Relaxed surfaces of Ba5Pt2O9 (P321)

Miller indices refer to the conventional cell with roughly a = 10.2 Å, c = 9.0 Å. A slab's termination, or an adsorbate's site, needn't be the most stable one. Unless it was free, the lattice is the bulk crystal's, which may come from another functional.

A (11-20) slab (30 Ba, 54 O and 12 Pt atoms), relaxed in r2SCAN with the first 39 atoms held:
96
Lattice="8.9251 0 0 0 17.648 0 0 0 24.6246" pbc="T T F"
O 2.269 7.307 10.415
O 6.656 10.341 10.415
O 6.948 1.536 10.581
O 1.977 16.112 10.581
O 1.977 1.475 10.686
O 2.269 4.608 10.673
O 6.656 13.04 10.673
O 6.948 16.173 10.686
Ba 0 8.824 11.128
O 4.463 0 11.276
Ba 4.463 2.914 11.447
O 4.764 6.023 11.445
O 4.161 11.625 11.445
Ba 4.463 14.734 11.447
O 8.701 6.051 11.471
Ba 4.463 8.824 11.495
O 0.224 11.597 11.471
Ba 0 3.231 11.63
Ba 0 14.417 11.63
Ba 6.57 0.277 13.014
Ba 2.355 6.148 12.995
Ba 6.57 11.5 12.995
Ba 2.355 17.371 13.014
O 6.948 8.763 13.121
O 1.977 8.885 13.121
O 6.656 3.091 13.301
O 2.269 14.557 13.301
Ba 6.57 5.871 13.474
Ba 2.355 11.777 13.474
O 0.224 1.548 13.86
O 4.161 1.557 13.898
O 4.764 16.091 13.898
O 8.701 16.1 13.86
O 4.161 4.466 14.141
O 4.463 7.515 14.103
O 4.463 10.133 14.103
O 4.764 13.182 14.141
O 0.224 4.503 14.152
O 8.701 13.145 14.152
O 6.983 0.005 8.096
Ba 2.318 8.321 8.054
Ba 6.607 9.327 8.054
O 1.942 17.643 8.096
Ba 6.571 2.546 8.182
O 2.268 5.719 8.23
O 6.658 11.929 8.23
Ba 2.354 15.102 8.182
Ba 2.348 3.024 8.457
Ba 6.577 14.624 8.457
O 8.743 7.344 8.835
O 0.182 10.304 8.835
O 4.74 7.362 8.852
O 4.186 10.286 8.852
O 4.448 1.341 9.039
O 4.477 16.307 9.039
O 8.721 4.194 9.103
O 4.741 4.279 9.074
O 4.184 13.369 9.074
O 0.204 13.454 9.103
Ba 6.738 5.907 9.61
Ba 2.188 11.741 9.61
Ba 0 0 9.723
Pt 3.091 0.009 9.772
Pt 0.882 5.854 9.753
Pt 3.658 5.877 9.754
Pt 5.267 11.771 9.754
Pt 8.043 11.794 9.753
Pt 5.834 17.639 9.772
Pt 5.276 2.924 14.88
Pt 8.018 2.921 14.852
Pt 3.077 8.806 14.885
Pt 5.848 8.842 14.885
Pt 0.907 14.727 14.852
Pt 3.649 14.724 14.88
Ba 2.22 2.961 14.985
Ba 0 8.824 14.971
Ba 6.705 14.687 14.985
O 6.67 1.453 15.475
O 2.255 16.195 15.475
O 1.991 7.171 15.621
O 6.934 10.477 15.621
O 6.641 4.21 15.732
O 6.937 7.284 15.721
O 1.988 10.364 15.721
O 2.284 13.438 15.732
Ba 0 0 16.097
Ba 4.463 0 16.226
Ba 4.505 6.05 16.327
Ba 4.42 11.598 16.327
O 4.463 8.824 16.398
O 4.159 2.681 16.535
O 0.216 2.784 16.533
Ba 8.748 5.433 16.521
Ba 0.177 12.215 16.521
O 8.71 14.864 16.533
O 4.766 14.967 16.535

A (10-10) slab (30 Ba, 54 O and 12 Pt atoms), relaxed in r2SCAN:
96
Lattice="8.9251 0 0 0 10.1891 0 0 0 33.6304" pbc="T T F"
O 8.826 0.939 8.122
O 4.629 1.122 8.212
O 2.258 9.355 8.409
Ba 6.687 10.141 8.76
Ba 0.123 3.009 9.316
Pt 3.647 0.032 9.58
O 2.235 1.519 9.603
Pt 0.869 10.17 9.59
Ba 4.37 3.153 9.653
Ba 2.34 7.176 9.732
O 8.648 8.417 9.734
O 4.779 8.509 9.673
Ba 6.619 6.797 9.751
O 1.915 4.275 10.834
O 6.962 4.273 10.759
O 4.924 0.9 10.914
O 8.517 0.998 10.89
O 4.423 5.83 10.975
O 2.263 9.438 11.045
Ba 2.315 1.785 12.276
O 4.457 3.561 12.344
Pt 3.064 5.077 12.333
Pt 5.813 5.085 12.31
O 6.91 6.835 12.288
Ba 8.91 5.086 12.412
O 1.95 6.791 12.42
Ba 4.462 8.594 12.419
Ba 8.874 8.871 12.404
Ba 6.614 1.771 12.583
O 4.457 5.821 13.632
O 1.991 4.157 13.831
O 6.9 4.286 13.869
O 4.125 0.922 14.016
O 0.267 0.983 14.015
O 6.654 9.538 13.963
Ba 6.538 6.952 15.058
O 0.2 8.457 15.209
O 4.184 8.477 15.239
Ba 4.502 3.383 15.257
Ba 2.368 6.447 15.316
Ba 2.2 10.112 15.427
Pt 5.277 10.171 15.388
Pt 8.034 10.177 15.384
O 6.656 1.55 15.535
Ba 8.924 3.188 15.637
O 6.661 9.266 16.648
O 4.762 5.764 16.702
O 8.702 5.775 16.678
O 4.163 0.67 16.928
O 0.223 0.681 16.953
O 2.264 4.171 16.982
Ba 0.001 8.282 17.993
O 2.269 6.645 18.095
Ba 6.725 5.018 18.203
Pt 0.891 5.082 18.247
Pt 3.648 5.077 18.242
Ba 6.557 1.352 18.314
O 4.741 3.383 18.391
O 8.725 3.363 18.421
Ba 4.423 8.477 18.373
Ba 2.387 1.857 18.572
O 4.8 6.017 19.615
O 8.659 6.078 19.615
O 2.271 4.443 19.667
O 6.934 9.251 19.799
O 2.025 9.38 19.761
O 4.468 0.726 19.998
Ba 2.312 6.865 21.048
O 6.975 1.697 21.21
Ba 4.463 3.499 21.212
Ba 0.051 3.777 21.227
Ba 0.015 10.181 21.218
O 2.015 1.74 21.343
O 4.468 8.655 21.286
Pt 3.112 10.18 21.321
Pt 5.861 10.172 21.297
Ba 6.61 6.88 21.354
O 6.662 4.344 22.585
O 4.502 0.736 22.655
O 4.001 5.994 22.716
O 0.408 6.092 22.741
O 7.01 9.369 22.796
O 1.963 9.367 22.871
Ba 2.306 1.703 23.879
Ba 6.585 2.081 23.899
O 0.277 3.323 23.897
O 4.146 3.415 23.958
Pt 8.056 5.075 24.041
O 6.69 6.614 24.027
Ba 4.556 8.247 23.978
Pt 5.278 5.126 24.05
Ba 8.802 8.104 24.315
Ba 2.238 5.047 24.87
O 6.667 4.26 25.221
O 4.296 6.217 25.418
O 0.099 6.034 25.508

A (21-30) slab (60 Ba, 108 O and 24 Pt atoms), relaxed in r2SCAN with the first 101 atoms held:
192
Lattice="8.9251 0 0 0 26.9578 0 0 0 31.2382" pbc="T T F"
O 1.977 1.657 12.131
O 6.948 1.537 12.154
O 8.701 6.035 12.338
O 4.764 6.069 12.32
O 6.656 14.903 12.277
O 6.656 12.203 12.533
Ba 2.355 25.904 12.524
Pt 0.892 7.702 12.737
Pt 3.649 7.702 12.737
Ba 6.725 7.702 12.737
Ba 4.463 16.712 12.716
O 4.463 3.068 12.859
Ba 0 16.435 12.956
Ba 6.57 25.722 13.047
O 2.269 9.224 13.106
O 0.224 13.636 13.333
O 4.161 13.659 13.302
O 4.463 0.497 13.354
O 6.656 22.959 13.402
Ba 0 10.848 13.521
Ba 6.57 20.142 13.652
Ba 0 1.926 13.849
Pt 3.086 1.926 13.849
Pt 5.839 1.926 13.849
Ba 2.355 19.598 13.757
O 2.269 6.622 13.87
Ba 4.463 10.918 13.88
O 0.224 24.507 13.971
O 4.161 24.468 13.967
O 0.224 21.55 14.243
O 4.161 21.565 14.278
O 6.948 3.588 14.36
O 4.764 8.157 14.36
O 8.701 8.19 14.381
O 1.977 3.548 14.475
O 2.269 16.889 14.57
Ba 6.57 13.828 14.847
O 8.701 18.509 14.828
O 1.977 0.572 14.941
O 4.764 18.508 14.867
O 6.948 0.651 15.033
Ba 4.463 5.105 14.95
Ba 2.2 23.107 14.961
Pt 5.276 23.107 14.961
Pt 8.033 23.107 14.961
Ba 0 5.451 15.07
O 4.463 2.211 15.334
Ba 2.355 14.191 15.266
O 6.948 11.165 15.489
O 1.977 11.285 15.466
O 6.656 24.53 15.612
O 4.764 15.697 15.655
O 8.701 15.663 15.674
Ba 2.355 8.574 15.859
O 6.656 21.831 15.868
Pt 0.892 17.33 16.072
Pt 3.649 17.33 16.072
Ba 6.725 17.33 16.072
Ba 4.463 26.34 16.051
O 4.463 12.696 16.194
Ba 0 26.063 16.291
Ba 6.57 8.392 16.382
O 2.269 18.851 16.441
O 4.161 23.286 16.637
O 6.656 5.629 16.737
O 4.463 10.125 16.689
O 0.224 23.263 16.668
Ba 0 20.476 16.856
Ba 6.57 2.812 16.987
Ba 2.355 2.268 17.092
Ba 0 11.553 17.184
Pt 3.086 11.553 17.184
Pt 5.839 11.553 17.184
O 2.269 16.25 17.205
Ba 4.463 20.545 17.216
O 4.161 7.138 17.302
O 0.224 7.177 17.307
O 0.224 4.22 17.578
O 4.161 4.235 17.613
O 6.948 13.216 17.696
O 4.764 17.785 17.696
O 8.701 17.818 17.716
O 1.977 13.176 17.811
O 2.269 26.517 17.905
O 4.764 1.178 18.202
O 8.701 1.179 18.163
Ba 6.57 23.456 18.183
Ba 2.2 5.777 18.296
Pt 5.276 5.777 18.296
Pt 8.033 5.777 18.296
O 1.977 10.199 18.276
Ba 4.463 14.732 18.285
O 6.948 10.279 18.368
Ba 0 15.079 18.405
Ba 2.355 23.819 18.601
O 4.463 11.839 18.669
O 6.948 20.793 18.824
O 1.977 20.912 18.801
O 6.656 7.2 18.947
O 4.764 25.324 18.99
O 8.701 25.29 19.009
O 2.295 24.48 8.097
O 8.82 26.278 8.363
Ba 6.578 21.441 8.514
O 4.703 26.418 8.525
Ba 2.368 21.928 8.664
Ba 6.725 25.021 8.739
O 1.961 18.891 8.898
O 6.988 18.884 8.914
O 8.707 23.176 9.067
O 4.773 23.287 9.054
Ba 2.377 16.455 9.39
Pt 0.896 24.906 9.453
Pt 3.67 24.964 9.477
O 4.459 20.396 9.598
Ba 6.589 16.061 9.776
O 2.258 26.415 9.93
O 6.66 13.334 10.093
O 4.496 17.754 10.077
Ba 0.111 0.844 10.156
Ba 6.627 10.77 10.408
Ba 4.448 0.886 10.495
Ba 0.015 19.241 10.494
Pt 3.106 19.218 10.545
Ba 2.34 9.861 10.597
O 4.199 14.9 10.631
Pt 5.84 19.211 10.553
O 2.282 23.799 10.607
O 0.19 14.99 10.651
O 4.167 11.841 11.024
O 0.206 11.853 11.011
O 6.93 20.898 11.023
O 8.536 25.5 11.012
O 2.004 20.836 11.138
O 4.91 25.437 11.051
O 2.269 7.289 11.268
Ba 2.188 13.483 11.475
O 4.746 8.98 11.605
O 8.726 8.968 11.589
Pt 5.268 13.477 11.613
Pt 8.044 13.5 11.611
O 1.994 17.802 11.574
O 6.956 17.907 11.689
Ba 4.471 22.479 11.658
Ba 8.87 22.81 11.732
Ba 6.592 4.288 11.895
Ba 2.348 4.729 12.006
O 4.466 19.501 12.053
Ba 4.536 8.897 19.144
O 6.666 4.472 19.171
Ba 2.303 18.135 19.264
Pt 0.905 0.018 19.397
Pt 3.647 0.027 19.422
Ba 8.769 8.516 19.477
Ba 6.565 18.036 19.582
O 4.447 22.391 19.552
Ba 6.701 26.922 19.552
O 2.248 1.608 19.719
O 0.257 5.996 19.94
O 4.119 6.007 19.917
O 6.641 15.187 19.906
O 4.479 19.818 20.045
Ba 0.005 3.051 20.096
Ba 4.434 3.11 20.208
Ba 2.277 12.384 20.262
Ba 6.571 12.713 20.475
Pt 5.849 21.243 20.539
O 2.279 25.904 20.5
O 0.398 16.768 20.614
O 4.029 16.792 20.575
Ba 0 21.201 20.605
Pt 3.074 21.205 20.551
O 0.265 13.781 20.821
O 4.095 13.906 20.903
O 8.706 0.518 21.005
O 4.763 0.666 20.977
O 6.966 23.01 20.955
O 1.962 22.898 21.072
Pt 8.041 15.429 21.532
Ba 4.431 24.13 21.484
Ba 0.167 24.753 21.512
Pt 5.259 15.52 21.556
O 1.98 19.78 21.575
O 6.933 19.859 21.583
O 6.691 16.884 22.002
O 4.468 21.537 22.024
Ba 2.237 15.3 22.242
O 6.633 14.286 22.401
Ba 4.504 18.666 22.497
Ba 8.792 18.278 22.708
O 0.077 15.903 23.218
O 4.297 16.175 23.184

A (11-21) slab (45 Ba, 81 O and 18 Pt atoms), relaxed in r2SCAN with the first 48 atoms held:
144
Lattice="13.5453 0 0 2.0486 13.3895 0 0 0 28.4252" pbc="T T F"
Ba 11.163 1.831 12.324
Ba 13.165 11.304 12.418
O 13.719 2.201 12.462
O 14.695 8.963 12.604
O 11.732 4.33 12.673
O 9.329 0.034 12.827
O 2.598 0.179 12.76
Pt 7.914 6.795 12.764
O 9.958 6.825 12.79
O 8.253 8.812 12.79
Ba 7.284 1.996 12.854
Ba 2.927 2.878 12.889
O 7.877 4.739 12.923
Ba 3.074 6.898 12.854
Ba 9.168 11.399 12.872
O 2.371 11.667 12.923
O 5.876 6.989 13.015
O 6.451 11.283 12.971
Pt 4.453 11.577 13.043
O 4.032 9.536 13.148
O 1.043 4.969 13.18
O 11.152 9.496 13.169
Ba 12.654 6.974 13.288
Pt 13.189 3.571 13.849
Pt 9.728 8.353 14.128
Ba 6.48 13.317 14.568
O 5.201 2.425 14.68
O 11.914 2.292 14.756
O 8.253 7.086 14.759
O 7.016 0.089 14.933
Ba 0.374 0.321 14.949
Ba 10.087 4.82 14.907
O 3.479 5.028 14.902
Ba 6.29 9.241 14.907
O 1.237 3.062 15.098
O 4.464 11.772 15.054
O 13.678 11.825 15.129
Pt 1.461 5.131 15.216
Ba 6.391 5.122 15.223
O 1.445 7.176 15.156
Ba 2.212 10.003 15.206
O 12.927 5.026 15.323
O 8.059 2.846 15.43
O 9.151 9.882 15.387
O 11.073 7.564 15.479
Ba 9.862 0.729 15.623
Ba 11.762 10.099 15.658
Pt 6.469 1.677 16.101
Ba 7.5 10.442 7.425
Ba 7.739 5.837 8.076
O 9.91 10.553 8.137
O 8.556 3.681 8.233
O 7.925 12.722 8.312
Ba 10.637 2.265 8.435
O 2.317 3.654 8.409
O 5.607 9.247 8.352
Pt 1.948 1.61 8.485
O 4.024 1.705 8.467
Ba 12.334 11.145 8.477
O 3.941 13.051 8.549
Ba 3.104 6.08 8.572
O 12.175 8.496 8.58
Ba 3.574 10.523 8.569
O 13.551 1.74 8.666
O 14.016 6.239 8.699
Pt 11.996 6.484 8.748
O 10.039 6.672 8.653
Ba 6.742 1.941 8.781
O 5.223 4.515 8.8
O 10.821 13.346 8.786
O 11.721 4.513 8.919
Pt 9.364 11.965 9.415
Pt 3.842 3.283 9.693
Ba 14.124 8.286 10.143
O 8.017 10.676 10.144
O 14.914 10.761 10.247
O 2.401 2.025 10.34
Ba 13.873 4.085 10.284
Ba 9.971 8.673 10.36
Ba 6.269 13.113 10.402
O 3.178 8.429 10.479
O 13.189 13.366 10.486
Ba 0.352 0.008 10.745
O 7.775 6.742 10.708
O 12.087 6.67 10.678
O 10.972 11.415 10.673
Pt 9.145 0.099 10.793
O 9.145 2.132 10.765
Ba 9.88 4.949 10.84
O 7.061 0.009 10.905
O 3.259 4.895 10.903
Ba 6.091 9.105 11.016
O 4.212 11.189 11.021
O 5.2 2.533 11.066
Ba 5.866 5.043 11.251
Pt 2.637 10.008 11.678
Ba 3.504 6.94 16.688
Ba 3.343 2.874 16.876
Ba 13.113 7.009 17.05
O 6.033 7.083 16.978
O 4.98 0.63 17.05
O 11.996 0.444 17.205
O 3.982 9.372 17.222
Pt 13.745 11.8 17.213
Ba 12.986 3.083 17.347
O 1.718 5.089 17.251
O 2.241 11.821 17.251
Ba 9.036 11.988 17.26
O 6.218 3.325 17.375
Ba 8.929 7.893 17.386
O 13.651 9.751 17.41
O 8.631 5.246 17.528
O 11.721 12.03 17.459
O 7.857 1.216 17.595
Pt 8.299 3.242 17.594
O 6.852 9.858 17.588
O 10.313 3.025 17.69
O 1.384 1.158 17.755
Ba 4.982 12.033 17.789
Pt 5.49 8.547 18.345
Pt 15.521 13.376 18.572
O 11.338 7.343 19.043
Ba 6.428 5.593 19.122
O 9.421 10.18 19.119
Ba 10.325 0.913 19.214
O 4.178 7.177 19.193
O 14.018 12.069 19.217
O 12.976 5.302 19.316
Ba 5.804 1.54 19.401
O 7.171 8.144 19.439
Ba 2.516 10.017 19.45
Pt 7.444 10.256 19.426
Ba 10.409 4.945 19.545
Ba 11.911 10.094 19.506
O 7.555 12.212 19.531
O 3.562 3.167 19.554
O 8.175 3.335 19.6
O 5.362 10.095 19.634
O 12.864 1.588 19.694
Ba 2.268 5.377 19.704
O 3.374 12.592 19.788
Pt 13.046 7.19 20.086
Ba 1.711 1.536 20.445
O 13.987 8.599 20.833

A (10-10) slab (60 Ba, 108 O and 24 Pt atoms), relaxed in r2SCAN:
192
Lattice="8.9251 0 0 0 20.3781 0 0 0 33.5697" pbc="T T F"
O 4.738 16.209 7.041
Ba 0.386 15.042 7.611
O 7.503 16.865 7.975
Pt 6.182 15.365 8.098
O 2.085 17.065 8.112
Ba 4.574 18.569 8.097
Pt 3.338 15.461 8.23
Ba 0.079 18.791 8.159
O 4.73 14.021 8.264
Ba 6.489 11.892 8.414
Ba 6.695 2.111 8.572
O 4.499 0.731 9.202
O 8.852 0.826 9.303
O 7.454 14.359 9.27
O 4.052 5.676 9.504
O 8.85 11.287 9.507
O 2.049 14.547 9.482
O 6.705 19.499 9.485
O 6.57 9.512 9.611
O 4.307 11.247 9.552
O 6.838 4.139 9.88
Ba 6.098 6.804 10.165
Ba 2.117 10.214 10.19
O 2.12 2.91 10.263
Ba 2.238 0.453 10.431
O 4.134 18.596 10.555
O 0.339 18.654 10.691
O 0.205 8.571 10.802
Ba 6.809 17.057 10.755
Pt 5.304 20.22 10.824
Ba 4.375 3.522 10.925
Ba 2.301 6.509 10.915
O 4.043 8.577 10.931
Pt 7.969 10.172 10.91
Pt 8.03 20.265 10.885
Pt 5.205 10.177 10.955
Ba 4.277 13.51 10.998
Ba 2.256 16.799 10.998
O 6.644 1.373 11.061
O 6.581 11.732 11.082
Ba 8.901 3.305 11.227
Ba 0.068 13.429 11.155
O 6.603 9.258 12.226
O 6.659 19.357 12.232
O 4.138 0.584 12.303
O 0.327 10.91 12.304
O 3.94 10.977 12.289
O 4.789 15.979 12.274
O 8.674 16.03 12.331
O 0.243 0.663 12.377
O 8.85 5.886 12.367
O 4.664 5.98 12.403
O 2.249 14.404 12.583
O 2.285 4.305 12.713
Ba 0.025 8.381 13.486
Ba 0.068 18.6 13.587
Ba 6.748 5.179 13.654
O 2.272 16.859 13.729
Ba 6.547 1.412 13.798
O 2.281 6.704 13.812
Ba 4.391 8.535 13.811
Ba 6.561 11.586 13.834
Pt 3.65 15.295 13.83
Pt 0.917 5.156 13.939
Pt 3.663 5.168 13.922
O 4.746 13.607 13.943
Pt 0.888 15.304 13.866
Ba 6.718 15.28 13.895
Ba 4.451 18.731 13.868
Ba 2.36 1.867 13.987
O 4.777 3.484 13.972
Ba 2.289 11.979 14.027
O 8.7 13.593 14.02
O 8.72 3.456 14.067
O 4.864 6.077 15.24
O 4.756 16.256 15.221
O 2.307 4.475 15.348
O 8.625 6.126 15.251
O 6.943 9.34 15.306
O 1.975 9.435 15.265
O 2.279 14.658 15.254
O 8.707 16.305 15.257
O 6.953 19.515 15.314
O 1.977 19.602 15.253
O 4.466 0.782 15.46
O 4.458 10.994 15.465
Ba 2.357 17.158 16.52
Ba 2.336 6.993 16.594
O 6.955 11.97 16.697
Pt 3.086 0.036 16.78
Pt 5.839 0.036 16.79
Ba 0 0.075 16.785
O 1.991 1.762 16.818
O 6.934 1.762 16.751
Ba 4.463 3.389 16.785
Ba 0 3.758 16.785
O 4.463 8.734 16.785
Ba 0 10.208 16.785
Pt 3.087 10.241 16.791
Pt 5.838 10.241 16.779
Ba 4.463 13.528 16.785
Ba 0 13.915 16.785
O 4.463 18.89 16.785
O 1.97 11.97 16.873
Ba 6.589 6.993 16.976
Ba 6.568 17.158 17.05
O 4.459 0.782 18.11
O 4.467 10.994 18.105
O 6.618 4.475 18.221
O 0.3 6.126 18.319
O 4.061 6.077 18.329
O 1.982 9.34 18.264
O 6.95 9.435 18.305
O 6.646 14.658 18.315
O 0.218 16.305 18.313
O 4.169 16.256 18.349
O 1.972 19.515 18.256
O 6.948 19.602 18.316
O 0.205 3.456 19.503
Ba 6.636 11.979 19.543
Ba 6.565 1.867 19.583
O 4.148 3.484 19.597
Pt 5.262 5.168 19.647
Pt 8.008 5.156 19.631
O 0.225 13.593 19.55
O 4.179 13.607 19.627
Ba 2.364 11.586 19.735
Ba 2.207 15.28 19.675
Pt 5.275 15.295 19.74
Pt 8.037 15.304 19.703
Ba 4.474 18.731 19.702
Ba 2.378 1.412 19.772
O 6.644 6.704 19.757
Ba 4.534 8.535 19.759
O 6.653 16.859 19.841
Ba 2.177 5.179 19.916
Ba 8.857 18.6 19.983
Ba 8.9 8.381 20.084
O 6.64 4.305 20.857
O 6.676 14.404 20.987
O 8.682 0.663 21.193
O 0.075 5.886 21.203
O 4.261 5.98 21.167
O 0.251 16.03 21.239
O 4.787 0.584 21.266
O 2.322 9.258 21.344
O 8.598 10.91 21.266
O 4.985 10.977 21.281
O 4.136 15.979 21.295
O 2.266 19.357 21.338
Ba 0.024 3.305 22.343
Ba 8.857 13.429 22.414
O 2.281 1.373 22.509
O 2.344 11.732 22.488
Ba 4.55 3.522 22.644
O 4.882 8.577 22.639
Pt 3.72 10.177 22.615
Ba 4.648 13.51 22.571
Ba 6.669 16.799 22.572
Ba 6.624 6.509 22.655
Pt 0.956 10.172 22.66
Pt 3.621 20.22 22.745
Pt 0.895 20.265 22.685
O 8.72 8.571 22.768
Ba 2.117 17.057 22.814
O 8.586 18.654 22.879
O 4.791 18.596 23.014
Ba 6.687 0.453 23.138
O 6.805 2.91 23.307
Ba 2.827 6.804 23.405
Ba 6.808 10.214 23.379
O 2.087 4.139 23.69
O 2.355 9.512 23.959
O 4.618 11.247 24.018
O 4.873 5.676 24.066
O 0.075 11.287 24.063
O 6.876 14.547 24.087
O 2.22 19.499 24.085
O 0.073 0.826 24.267
O 1.471 14.359 24.3
O 4.426 0.731 24.368
Ba 2.231 2.111 24.997
Ba 2.436 11.892 25.155
O 4.195 14.021 25.305
Pt 5.587 15.461 25.339
Ba 8.846 18.791 25.41
Pt 2.743 15.365 25.471
O 6.84 17.065 25.457
Ba 4.351 18.569 25.473
O 1.422 16.865 25.595
Ba 8.539 15.042 25.959
O 4.187 16.209 26.528
